Relaxed surfaces of Hf4C3N (R-3m)

Miller indices refer to the conventional cell with roughly a = 3.3 Å, c = 31.9 Å. A slab's termination, or an adsorbate's site, needn't be the most stable one. Unless it was free, the lattice is the bulk crystal's, which may come from another functional.

A (01-18) slab (15 C, 20 Hf and 5 N atoms), relaxed in r2SCAN:
40
Lattice="3.2662 0 0 0 13.0496 0 0 0 24.2976" pbc="T T F"
C 0 6.467 7.5
C 0 9.793 7.513
C 0 0.05 7.58
N 0 3.221 7.603
Hf 1.633 4.901 7.632
Hf 1.633 8.141 7.603
Hf 1.633 11.393 7.624
Hf 1.633 1.599 7.686
N 1.633 1.62 9.808
C 1.633 4.844 9.799
C 1.633 8.137 9.807
C 1.633 11.436 9.845
Hf 0 3.295 9.893
Hf 0 6.527 9.869
Hf 0 9.753 9.858
Hf 0 12.984 9.875
C 0 3.208 12.139
C 0 6.509 12.149
Hf 1.633 8.128 12.138
Hf 1.633 11.37 12.134
N 0 13.034 12.149
Hf 1.633 1.649 12.163
Hf 1.633 4.89 12.159
C 0 9.81 12.159
Hf 0 0.034 14.423
Hf 0 3.266 14.44
Hf 0 6.492 14.429
Hf 0 9.724 14.405
C 1.633 1.583 14.453
C 1.633 4.882 14.49
C 1.633 8.175 14.499
N 1.633 11.399 14.49
Hf 1.633 11.419 16.611
Hf 1.633 1.625 16.674
Hf 1.633 4.878 16.694
Hf 1.633 8.118 16.665
N 0 9.798 16.694
C 0 12.969 16.718
C 0 3.226 16.784
C 0 6.552 16.797

A (0 1 -1 11) slab (36 C, 48 Hf and 12 N atoms), relaxed in r2SCAN:
96
Lattice="6.5325 0 0 1.6331 14.8649 0 0 0 27.158" pbc="T T F"
N 6.528 11.8 7.611
Hf 1.532 13.176 7.827
Hf 4.998 13.177 7.827
C 3.263 14.673 7.925
C 6.531 14.695 8.025
Hf 6.537 1.458 8.349
Hf 3.26 1.458 8.356
C 1.633 3.055 8.522
C 4.898 3.056 8.504
Hf 3.266 4.623 8.87
Hf 6.531 4.621 8.874
C 1.631 6.288 9.08
C 4.9 6.287 9.085
Hf 3.265 7.792 9.433
Hf 6.531 7.789 9.419
N 1.655 9.401 9.593
N 4.876 9.399 9.589
Hf 6.532 11.06 9.573
Hf 3.264 10.993 9.85
C 1.642 12.641 9.947
C 4.889 12.643 9.952
Hf 3.267 14.283 10.295
Hf 6.531 14.327 10.343
C 3.264 1.051 10.522
C 6.534 1.051 10.523
Hf 1.631 2.64 10.821
Hf 4.899 2.649 10.827
C 3.266 4.302 11.072
C 6.532 4.304 11.068
Hf 1.631 5.828 11.341
Hf 4.9 5.828 11.34
N 3.265 7.483 11.529
N 6.532 7.501 11.521
Hf 1.604 9.159 11.856
Hf 4.928 9.161 11.856
C 3.267 10.69 11.985
C 6.531 10.684 12.015
Hf 1.619 12.334 12.306
Hf 4.912 12.335 12.307
C 3.266 13.929 12.55
C 6.533 13.926 12.56
Hf 3.263 0.669 12.813
Hf 6.535 0.664 12.81
C 1.636 2.327 13.097
C 4.896 2.326 13.095
Hf 3.265 3.87 13.317
Hf 6.532 3.87 13.313
N 1.636 5.521 13.578
N 4.897 5.522 13.58
Hf 3.268 7.173 13.841
Hf 6.533 7.173 13.845
C 1.637 8.717 14.063
C 4.896 8.716 14.061
Hf 3.269 10.374 14.345
Hf 6.53 10.379 14.348
C 1.633 11.982 14.598
C 4.9 11.979 14.608
Hf 3.253 13.573 14.851
Hf 6.546 13.574 14.852
C 6.534 0.359 15.143
C 3.266 0.353 15.173
Hf 1.605 1.882 15.301
Hf 4.929 1.884 15.302
N 6.533 3.542 15.637
N 3.268 3.56 15.629
Hf 1.633 5.215 15.818
Hf 4.901 5.215 15.817
C 3.267 6.741 16.086
C 6.533 6.739 16.09
Hf 1.633 8.394 16.331
Hf 4.901 8.403 16.337
C 3.269 9.992 16.636
C 6.531 9.992 16.635
Hf 1.635 11.581 16.815
Hf 4.899 11.625 16.863
C 3.276 13.265 17.206
C 6.524 13.267 17.211
Hf 3.268 0.05 17.308
N 1.656 1.644 17.569
N 4.877 1.642 17.565
Hf 1.634 14.848 17.585
Hf 3.267 3.251 17.725
Hf 6.534 3.254 17.739
C 1.632 4.756 18.073
C 4.901 4.755 18.078
Hf 3.267 6.42 18.288
Hf 6.534 6.422 18.284
C 4.9 7.988 18.636
C 1.634 7.987 18.654
Hf 3.273 9.585 18.802
Hf 6.528 9.584 18.809
C 1.634 11.213 19.133
C 4.903 11.235 19.233
Hf 3.168 12.73 19.331
Hf 6.634 12.732 19.331
N 1.637 14.108 19.547
